Relaxed point defects in RbScTe2 (P63/mmc)

Each is one defect in a periodic cell, named by the atoms that it adds and removes. Nearby atoms may have rearranged, and its site needn't be the most stable one. Unless it was free, the lattice is the bulk crystal's, which may come from another functional.

Te in place of one Sc atom (Rb14Sc13Te29, charge -1), loosely relaxed in r2SCAN+rVV10:
56
Lattice="8.5917 7.4406 0 -2.1479 11.1609 0 0 0 16.8012" pbc="T T T"
Sc 2.105 3.718 0.1
Sc 4.278 7.368 0.124
Sc 0.045 7.457 0.111
Sc 2.192 11.068 0.144
Sc 6.486 11.224 0.103
Sc 4.214 14.899 0.156
Te -0.002 2.519 1.596
Te 6.382 6.187 1.635
Te 0.044 9.884 1.611
Te 2.127 6.182 1.696
Te 4.342 9.918 1.7
Te 2.119 13.601 1.709
Te 6.429 13.668 1.703
Rb -0.02 4.941 4.208
Rb 4.29 4.946 4.216
Rb 2.153 8.689 4.208
Rb 6.51 8.66 4.164
Rb -0.074 12.36 4.154
Rb 4.294 12.404 4.212
Rb 6.446 16.191 4.156
Te 0.008 2.464 6.794
Te 2.137 6.203 6.789
Te 6.453 6.22 6.784
Te -0.019 9.922 6.788
Te 4.307 9.923 6.777
Te 2.131 13.628 6.779
Te 6.439 13.658 6.777
Sc 0 0.003 8.433
Sc 2.163 3.713 8.393
Sc -0.015 7.439 8.395
Sc 4.298 7.46 8.39
Sc 2.134 11.15 8.385
Sc 6.465 11.157 8.385
Sc 4.293 14.904 8.377
Te 4.304 12.407 9.946
Te 0.039 4.945 10.001
Te 4.302 4.998 9.998
Te 2.126 8.666 10.005
Te 6.433 8.705 10.046
Te 0.027 12.404 10.045
Te 6.43 16.108 10.039
Rb 6.475 13.457 12.528
Rb 2.332 13.764 12.528
Rb 2.167 6.2 12.641
Rb -0.024 9.89 12.644
Rb 4.104 10.057 12.554
Rb 0.027 2.458 12.654
Rb 6.428 6.232 12.65
Te 6.061 8.884 15.113
Te 0.415 12.526 15.096
Te 6.399 15.729 15.121
Te 0.031 4.949 15.215
Te 4.281 4.963 15.246
Te 2.132 8.664 15.23
Te 4.332 12.466 15.25
Te 0.006 0.015 15.327

Rb in place of one Te atom (Rb15Sc14Te27, charge +1), relaxed in r2SCAN+rVV10:
56
Lattice="8.5917 7.4406 0 -2.1479 11.1609 0 0 0 16.8012" pbc="T T T"
Sc 0.04 7.423 0.031
Sc 4.317 7.504 0.037
Sc 2.092 11.146 0.027
Sc 4.303 14.854 0.031
Rb -0.01 2.546 1.631
Te 2.143 6.098 1.598
Te 6.52 6.243 1.613
Te -0.084 9.944 1.637
Te 4.338 9.952 1.638
Te 6.485 13.534 1.592
Te 2.083 13.667 1.617
Rb 4.329 4.952 4.213
Rb 2.143 8.67 4.159
Rb 4.296 12.437 4.211
Rb 6.409 16.079 4.219
Rb 0.005 5.172 4.366
Rb 6.276 8.58 4.356
Rb 0.171 12.306 4.355
Te -0.001 2.482 6.692
Te 2.193 6.224 6.802
Te 6.439 6.166 6.831
Te 0 9.87 6.795
Te 4.255 9.942 6.798
Te 2.18 13.653 6.83
Te 6.415 13.658 6.835
Sc 2.168 3.728 8.377
Sc 0.023 7.425 8.422
Sc 4.307 7.467 8.42
Sc -2.145 11.143 8.372
Sc 2.126 11.152 8.417
Sc 6.431 11.17 8.379
Sc 4.298 14.881 8.475
Te 0.027 4.925 9.974
Te 4.294 4.999 10.027
Te 2.157 8.678 10.029
Te 6.476 8.711 9.972
Te -0.034 12.404 9.972
Te 4.273 12.37 10.029
Te 6.488 16.113 10.026
Rb 6.575 6.298 12.516
Rb 6.465 13.489 12.514
Rb 2.002 13.707 12.514
Rb 0.001 2.481 12.585
Rb 2.089 6.21 12.621
Rb 4.331 9.838 12.615
Rb 0.064 9.974 12.613
Te 4.543 5.13 15.049
Te 4.029 12.504 15.023
Te 6.484 15.857 15.034
Te 2.159 8.681 15.211
Te 0.007 4.843 15.334
Te 6.551 8.751 15.339
Te -0.114 12.449 15.32
Sc 2.563 3.924 16.504
Sc 6.017 11.378 16.534
Sc 6.462 18.143 16.52

Rb in place of one Te atom (Rb15Sc14Te27, charge +3), relaxed in r2SCAN+rVV10:
56
Lattice="8.5917 7.4406 0 -2.1479 11.1609 0 0 0 16.8012" pbc="T T T"
Sc 0.069 7.364 0.018
Sc 4.338 7.527 0.017
Sc 2.048 11.146 0.023
Sc 4.299 14.873 0.048
Te 2.18 6.106 1.603
Te 6.538 6.255 1.588
Te -0.091 9.938 1.611
Te 4.347 9.981 1.6
Te 6.449 13.518 1.582
Te 2.05 13.691 1.588
Rb 0.01 2.494 1.739
Rb 2.149 8.678 4.246
Rb 4.344 4.95 4.299
Rb 4.28 12.441 4.299
Rb 6.411 16.081 4.3
Rb 0.005 5.177 4.415
Rb 6.259 8.574 4.412
Rb 0.18 12.297 4.414
Te -0.001 2.481 6.679
Te 2.194 6.227 6.806
Te 6.441 6.167 6.843
Te -0.003 9.868 6.807
Te 4.253 9.946 6.81
Te 2.179 13.653 6.842
Te 6.413 13.659 6.841
Sc 2.168 3.73 8.373
Sc 0.023 7.421 8.42
Sc 4.306 7.467 8.421
Sc 2.123 11.152 8.419
Sc 6.433 11.17 8.375
Sc 6.446 18.585 8.373
Sc 4.298 14.881 8.476
Te 0.026 4.923 9.963
Te 4.291 5 10.022
Te 2.154 8.68 10.022
Te 6.475 8.715 9.964
Te -0.037 12.406 9.962
Te 4.273 12.368 10.021
Te 6.492 16.113 10.017
Rb 6.565 6.285 12.445
Rb 6.466 13.504 12.446
Rb 2.023 13.695 12.446
Rb 0.003 2.484 12.509
Rb 2.084 6.21 12.541
Rb 4.327 9.849 12.542
Rb 0.049 9.976 12.539
Te 4.033 12.517 15.049
Te 4.547 5.127 15.051
Te 6.479 15.829 15.056
Te 2.151 8.679 15.241
Te 0.008 4.826 15.348
Te 6.569 8.747 15.348
Te -0.115 12.465 15.337
Sc 2.55 3.963 16.491
Sc 6.032 11.372 16.5
Sc 6.463 18.136 16.505

Rb in place of one Te atom (Rb15Sc14Te27, charge +2, atomic moments summing to 0.6 μB), relaxed in r2SCAN+rVV10:
56
Lattice="8.5917 7.4406 0 -2.1479 11.1609 0 0 0 16.8012" pbc="T T T"
Sc 0.05 7.388 0.023
Sc 4.33 7.513 0.026
Sc 2.067 11.154 0.027
Sc 4.285 14.863 0.039
Te 2.167 6.106 1.601
Te 6.533 6.258 1.607
Te -0.095 9.943 1.622
Te 4.339 9.969 1.618
Te 6.473 13.523 1.587
Te 2.058 13.675 1.617
Rb 0.01 2.518 1.684
Rb 2.145 8.675 4.205
Rb 4.34 4.95 4.256
Rb 4.287 12.441 4.257
Rb 6.409 16.08 4.254
Rb 0.006 5.175 4.387
Rb 6.266 8.578 4.382
Rb 0.175 12.298 4.386
Te -0.001 2.481 6.684
Te 2.193 6.225 6.804
Te 6.44 6.166 6.837
Te -0.002 9.868 6.799
Te 4.253 9.944 6.803
Te 2.181 13.653 6.836
Te 6.414 13.659 6.839
Sc 2.171 3.729 8.374
Sc 0.022 7.423 8.42
Sc 4.306 7.467 8.42
Sc -2.144 11.141 8.373
Sc 2.125 11.151 8.418
Sc 6.43 11.17 8.377
Sc 4.298 14.88 8.478
Te 0.027 4.924 9.966
Te 4.292 5.001 10.026
Te 2.155 8.679 10.026
Te 6.476 8.712 9.966
Te -0.035 12.405 9.966
Te 4.272 12.368 10.027
Te 6.491 16.112 10.024
Rb 0.001 2.483 12.545
Rb 6.573 6.292 12.48
Rb 6.466 13.495 12.481
Rb 2.012 13.702 12.48
Rb 2.083 6.212 12.583
Rb 4.33 9.842 12.576
Rb 0.059 9.976 12.574
Te 4.544 5.137 15.043
Te 4.03 12.506 15.032
Te 6.487 15.844 15.039
Te 2.158 8.683 15.231
Te 0.008 4.832 15.344
Te 6.562 8.751 15.346
Te -0.118 12.454 15.327
Sc 2.567 3.944 16.5
Sc 6.023 11.377 16.519
Sc 6.458 18.132 16.511

Sc in place of one Te atom (Rb14Sc15Te27, charge +1, atomic moments summing to 1.6 μB), relaxed in r2SCAN+rVV10:
56
Lattice="8.5917 7.4406 0 -2.1479 11.1609 0 0 0 16.8012" pbc="T T T"
Sc 0.047 7.388 0.042
Sc 4.321 7.494 0.049
Sc 4.302 14.864 0.01
Sc 2.076 11.142 0.08
Sc -0.003 2.48 0.603
Te 6.436 13.634 1.625
Te 2.18 6.208 1.66
Te 6.445 6.166 1.65
Te -0.006 9.851 1.691
Te 4.26 9.929 1.671
Te 2.175 13.655 1.658
Rb -0.001 4.911 4.235
Rb 6.487 8.689 4.23
Rb -0.04 12.418 4.232
Rb 4.306 4.947 4.281
Rb 2.162 8.667 4.29
Rb 4.3 12.402 4.278
Rb 6.425 16.094 4.28
Te -0.002 2.474 6.81
Te 2.146 6.189 6.81
Te 6.439 6.193 6.817
Te -0.003 9.912 6.801
Te 4.302 9.916 6.807
Te 2.149 13.624 6.815
Te 6.449 13.633 6.823
Sc 2.163 3.712 8.412
Sc 0.015 7.432 8.421
Sc 4.296 7.444 8.418
Sc 2.145 11.142 8.416
Sc 6.44 11.162 8.418
Sc 4.298 14.87 8.438
Sc 6.443 18.581 8.407
Te 0.023 4.938 10.015
Te 4.309 4.983 10.037
Te 2.156 8.674 10.04
Te 6.458 8.689 10.012
Te -0.014 12.384 10.008
Te 4.269 12.38 10.044
Te 6.476 16.095 10.036
Rb 6.576 6.268 12.537
Rb 6.452 13.493 12.543
Rb 2.008 13.701 12.539
Rb 0.006 2.468 12.583
Rb 2.092 6.199 12.609
Rb 4.338 9.849 12.611
Rb 0.046 9.973 12.616
Te 4.494 5.118 15.078
Te 4.04 12.472 15.079
Te 6.498 15.877 15.085
Te 2.148 8.681 15.243
Te 0.008 4.829 15.382
Te 6.561 8.737 15.391
Te -0.116 12.453 15.394
Sc 2.541 3.944 16.717
Sc 6.044 11.365 16.7
Sc 6.464 18.142 16.736

Sc in place of one Te atom (Rb14Sc15Te27, charge +3, atomic moments summing to 1.1 μB), relaxed in r2SCAN+rVV10:
56
Lattice="8.5917 7.4406 0 -2.1479 11.1609 0 0 0 16.8012" pbc="T T T"
Sc 5.41 11.121 0.019
Sc 4.39 14.839 -0.001
Sc 4.278 7.417 0.142
Sc 1.866 11.139 0.113
Sc 6.426 18.302 0.112
Sc -0.164 3.424 0.334
Te 6.652 13.22 1.457
Te 2.064 5.938 1.612
Te 6.432 6.109 1.698
Te -0.083 9.764 1.722
Te 2.253 13.65 1.652
Te 3.934 9.756 1.874
Rb 4.282 4.961 4.343
Rb 6.494 8.678 4.281
Rb -0.012 12.388 4.262
Rb 6.398 15.986 4.333
Rb 0.036 4.893 4.426
Rb 2.005 8.518 4.433
Rb 4.33 12.399 4.351
Te 0.014 2.451 6.844
Te 6.459 6.19 6.798
Te -0.024 9.915 6.808
Te 4.31 9.905 6.784
Te 2.152 13.634 6.803
Te 6.485 13.615 6.847
Te 2.16 6.147 6.872
Sc 2.174 3.689 8.448
Sc 0.037 7.438 8.441
Sc 4.319 7.447 8.387
Sc 2.16 11.163 8.376
Sc 6.451 11.158 8.429
Sc 4.326 14.867 8.411
Sc 6.447 18.561 8.406
Te 0.043 4.957 10.039
Te 4.376 4.981 9.985
Te 2.187 8.726 9.982
Te 6.452 8.683 9.985
Te -0.006 12.358 9.997
Te 4.279 12.398 10.016
Te 6.496 16.087 10.021
Rb 2.335 6.333 12.419
Rb 1.97 13.76 12.441
Rb -0.021 2.472 12.481
Rb 6.654 6.294 12.451
Rb 4.358 9.917 12.521
Rb 6.436 13.581 12.522
Rb 0.092 9.941 12.56
Te 0.381 5.042 14.97
Te 3.891 12.503 15.041
Te 4.682 5.199 15.067
Te 2.231 8.726 15.246
Te 6.514 16.025 15.191
Te -0.254 12.53 15.452
Te 6.571 8.887 15.568
Sc 2.785 3.884 16.54
Sc 0.132 7.398 16.709

Sc in place of one Te atom (Rb14Sc15Te27, charge -1), relaxed in r2SCAN+rVV10:
56
Lattice="8.5917 7.4406 0 -2.1479 11.1609 0 0 0 16.8012" pbc="T T T"
Sc 0.008 7.387 0.028
Sc 4.316 7.493 0.04
Sc 2.076 11.149 0.059
Sc 0.027 2.426 0.52
Te 6.423 13.663 1.65
Te 2.173 6.234 1.682
Te 6.411 6.157 1.681
Te 0.011 9.837 1.715
Te 4.265 9.931 1.684
Te 2.174 13.65 1.666
Rb -0.007 4.924 4.175
Rb 4.287 4.94 4.24
Rb 6.475 8.682 4.193
Rb -0.012 12.404 4.194
Rb 4.308 12.404 4.232
Rb 6.42 16.101 4.244
Rb 2.171 8.667 4.259
Te 0.002 2.47 6.79
Te 2.143 6.186 6.798
Te 6.438 6.187 6.804
Te -0.001 9.91 6.788
Te 4.304 9.915 6.799
Te 2.156 13.621 6.803
Te 6.447 13.632 6.808
Sc 2.168 3.71 8.408
Sc 0.013 7.435 8.418
Sc 4.297 7.44 8.416
Sc 2.145 11.142 8.417
Sc 6.444 11.162 8.413
Sc 4.301 14.87 8.439
Sc 6.445 18.578 8.408
Te 0.027 4.94 10.022
Te 4.306 4.983 10.048
Te 6.458 8.693 10.023
Te -0.012 12.391 10.024
Te 6.474 16.098 10.05
Te 2.16 8.675 10.051
Te 4.275 12.378 10.051
Rb 0.007 2.465 12.639
Rb 6.572 6.28 12.583
Rb 6.458 13.478 12.59
Rb 2.017 13.696 12.589
Rb 2.073 6.196 12.66
Rb 4.347 9.844 12.673
Rb 0.043 9.987 12.657
Te 6.497 15.904 15.038
Te 4.46 5.127 15.052
Te 4.072 12.465 15.077
Te 2.139 8.683 15.223
Te 0.007 4.812 15.371
Te 6.58 8.717 15.399
Te -0.113 12.45 15.389
Sc 2.529 3.969 16.737
Sc 6.057 11.374 16.721
Sc 4.305 14.901 16.79
Sc 6.463 18.127 16.778

Sc in place of one Te atom (Rb14Sc15Te27, charge +2, atomic moments summing to 0.5 μB), relaxed in r2SCAN+rVV10:
56
Lattice="8.5917 7.4406 0 -2.1479 11.1609 0 0 0 16.8012" pbc="T T T"
Sc 5.527 11.109 0.03
Sc 4.403 14.836 0.004
Sc 4.282 7.401 0.096
Sc 1.932 11.144 0.091
Sc 6.428 18.346 0.106
Sc -0.164 3.407 0.356
Te 6.62 13.313 1.492
Te 2.07 5.99 1.619
Te 6.432 6.119 1.693
Te -0.063 9.804 1.714
Te 2.261 13.632 1.673
Te 3.973 9.743 1.85
Rb 6.501 8.68 4.245
Rb -0.019 12.392 4.226
Rb 4.277 4.964 4.308
Rb 4.328 12.381 4.32
Rb 6.404 15.986 4.284
Rb 0.031 4.895 4.385
Rb 2.008 8.521 4.387
Te 0.012 2.454 6.834
Te 6.457 6.189 6.793
Te -0.023 9.913 6.804
Te 4.308 9.897 6.782
Te 2.146 13.635 6.8
Te 6.479 13.616 6.84
Te 2.152 6.151 6.865
Sc 2.169 3.694 8.449
Sc 0.029 7.438 8.443
Sc 4.317 7.441 8.391
Sc 2.161 11.159 8.377
Sc 6.447 11.156 8.425
Sc 4.319 14.867 8.41
Sc 6.446 18.565 8.406
Te 0.033 4.958 10.042
Te 4.371 4.977 9.998
Te 2.184 8.719 9.991
Te 6.452 8.682 9.991
Te -0.003 12.361 10
Te 4.279 12.397 10.018
Te 6.484 16.095 10.022
Rb -0.015 2.476 12.52
Rb 2.318 6.317 12.466
Rb 6.639 6.303 12.501
Rb 6.423 13.604 12.55
Rb 1.979 13.741 12.486
Rb 0.085 9.94 12.592
Rb 4.357 9.918 12.559
Te 0.299 5.056 14.983
Te 4.643 5.155 15.075
Te 3.948 12.503 15.053
Te 2.215 8.722 15.234
Te 6.51 16.044 15.191
Te -0.21 12.49 15.406
Te 6.568 8.825 15.514
Sc 2.731 3.842 16.602
Sc 0.109 7.404 16.73

Sc in place of one Te atom (Rb14Sc15Te27, charge +4, atomic moments summing to 0.7 μB), relaxed in r2SCAN+rVV10:
56
Lattice="8.5917 7.4406 0 -2.1479 11.1609 0 0 0 16.8012" pbc="T T T"
Sc 5.372 11.135 0.035
Sc 6.405 18.125 0.017
Sc 1.859 11.141 0.14
Sc -0.142 3.614 0.194
Sc 4.284 7.432 0.166
Te 6.657 13.205 1.445
Te 2.032 5.877 1.59
Te 6.447 6.089 1.696
Te -0.117 9.752 1.718
Te 2.271 13.641 1.658
Te 3.91 9.757 1.893
Rb 6.428 8.652 4.341
Rb 0.054 12.355 4.33
Rb 4.28 4.95 4.369
Rb 1.995 8.512 4.449
Rb 4.345 12.411 4.362
Rb 6.395 15.991 4.362
Rb 0.015 4.947 4.471
Te 0.009 2.445 6.811
Te 6.453 6.187 6.813
Te -0.03 9.905 6.822
Te 4.294 9.918 6.794
Te 2.163 13.636 6.812
Te 2.171 6.151 6.88
Te 6.475 13.621 6.858
Sc 2.171 3.683 8.432
Sc 0.043 7.428 8.443
Sc 4.322 7.458 8.396
Sc 2.147 11.17 8.384
Sc 6.454 11.159 8.422
Sc 4.331 14.864 8.416
Sc 6.44 18.567 8.406
Te 0.053 4.944 10.034
Te 4.376 4.975 9.968
Te 2.186 8.738 9.978
Te 6.459 8.697 9.989
Te -0.019 12.363 10.001
Te 4.275 12.389 10.012
Te 6.506 16.089 10.016
Rb 6.656 6.287 12.414
Rb 2.382 6.358 12.367
Rb 1.975 13.766 12.421
Rb -0.015 2.453 12.49
Rb 0.093 9.944 12.544
Rb 4.371 9.909 12.515
Rb 6.415 13.549 12.471
Te 0.402 5.139 14.866
Te 3.852 12.503 15.045
Te 4.704 5.239 15.063
Te 6.52 15.925 15.135
Te 2.252 8.737 15.28
Te -0.332 12.557 15.571
Te 6.623 8.918 15.683
Sc 2.844 3.888 16.529
Sc 0.152 7.405 16.71
Sc 4.383 14.812 16.797

Sc in place of one Rb atom (Rb13Sc15Te28, charge +2), relaxed in r2SCAN+rVV10:
56
Lattice="8.5917 7.4406 0 -2.1479 11.1609 0 0 0 16.8012" pbc="T T T"
Te 0 2.477 1.493
Te 2.106 6.179 1.493
Te 6.441 6.259 1.534
Te 4.332 9.905 1.497
Te -0.006 9.965 1.498
Te 2.093 13.609 1.529
Te 6.496 13.608 1.532
Rb 0.027 4.92 4.192
Rb 4.287 4.963 4.193
Rb 2.148 8.687 4.193
Rb 6.46 8.721 4.192
Rb -0.043 12.391 4.195
Rb 4.293 12.394 4.192
Rb 6.449 16.13 4.194
Te -0.001 2.477 6.894
Te 2.109 6.184 6.894
Te 6.441 6.262 6.859
Te 4.329 9.905 6.894
Te -0.005 9.961 6.895
Te 2.098 13.608 6.859
Te 6.494 13.611 6.857
Sc 4.301 14.881 8.402
Sc 2.13 3.697 8.52
Sc 4.257 7.4 8.459
Sc -0.014 7.496 8.462
Sc 8.584 7.468 8.529
Sc 2.2 11.146 8.466
Sc 6.476 11.156 8.525
Te 4.323 4.957 10.029
Te 4.292 12.418 10.035
Te 6.436 16.103 10.035
Te 2.154 8.676 10.051
Te 0.012 4.765 10.349
Te -0.165 12.494 10.344
Te 6.617 8.788 10.354
Sc -0.009 2.483 12.604
Rb 6.446 6.096 12.595
Rb 2.274 6.245 12.593
Rb -0.016 9.799 12.594
Rb 4.193 9.995 12.596
Rb 2.238 13.692 12.596
Rb 6.362 13.696 12.595
Te 0.012 4.754 14.826
Te 6.614 8.781 14.836
Te -0.161 12.484 14.847
Te 2.151 8.675 15.137
Te 4.325 4.956 15.16
Te 4.292 12.42 15.154
Te 6.435 16.102 15.157
Sc 2.13 3.694 16.662
Sc 4.254 7.399 16.733
Sc -0.014 7.506 16.735
Sc 8.58 7.466 16.662
Sc 2.201 11.146 16.724
Sc 6.476 11.152 16.659
Sc 4.301 14.879 16.79

Sc in place of one Rb atom (Rb13Sc15Te28, charge +1, atomic moments summing to 0.7 μB), relaxed in r2SCAN+rVV10:
56
Lattice="8.5917 7.4406 0 -2.1479 11.1609 0 0 0 16.8012" pbc="T T T"
Te -0.003 2.49 1.535
Te 2.13 6.185 1.495
Te -0.001 9.918 1.531
Te 4.303 9.915 1.519
Te 6.49 13.605 1.533
Te 6.441 6.231 1.563
Te 2.108 13.62 1.557
Rb 0.043 4.943 4.195
Rb 4.273 4.958 4.195
Rb 2.16 8.667 4.196
Rb 6.438 8.724 4.195
Rb -0.038 12.38 4.194
Rb 4.301 12.393 4.194
Rb 6.445 16.102 4.194
Te 6.441 6.233 6.826
Te 2.11 13.62 6.831
Te -0.006 2.491 6.852
Te 2.13 6.186 6.891
Te 0.001 9.915 6.857
Te 4.304 9.915 6.867
Te 6.49 13.606 6.852
Sc 4.304 14.878 8.403
Sc -0.001 0.019 8.472
Sc 2.141 3.694 8.493
Sc 4.311 7.439 8.473
Sc 0.004 7.471 8.464
Sc 6.446 11.139 8.498
Sc 2.139 11.169 8.474
Te 4.33 4.956 10.025
Te 4.279 12.417 10.037
Te 6.444 16.106 10.025
Te 2.156 8.682 10.058
Te 6.565 8.724 10.213
Te -0.106 12.435 10.201
Te 0.005 4.807 10.276
Sc -0.024 2.675 12.611
Rb 6.465 6.137 12.592
Rb 2.253 6.229 12.593
Rb -0.014 9.857 12.593
Rb 4.291 9.974 12.593
Rb 2.135 13.671 12.594
Rb 6.359 13.684 12.594
Te 0.003 4.809 14.912
Te 6.565 8.724 14.972
Te -0.11 12.434 14.986
Te 2.158 8.682 15.13
Te 4.331 4.958 15.162
Te 4.279 12.416 15.155
Te 6.444 16.106 15.166
Sc -0.004 0.019 16.717
Sc 2.143 3.694 16.695
Sc 4.311 7.438 16.717
Sc 0.004 7.477 16.728
Sc 6.445 11.137 16.693
Sc 2.138 11.168 16.716
Sc 4.303 14.878 16.787
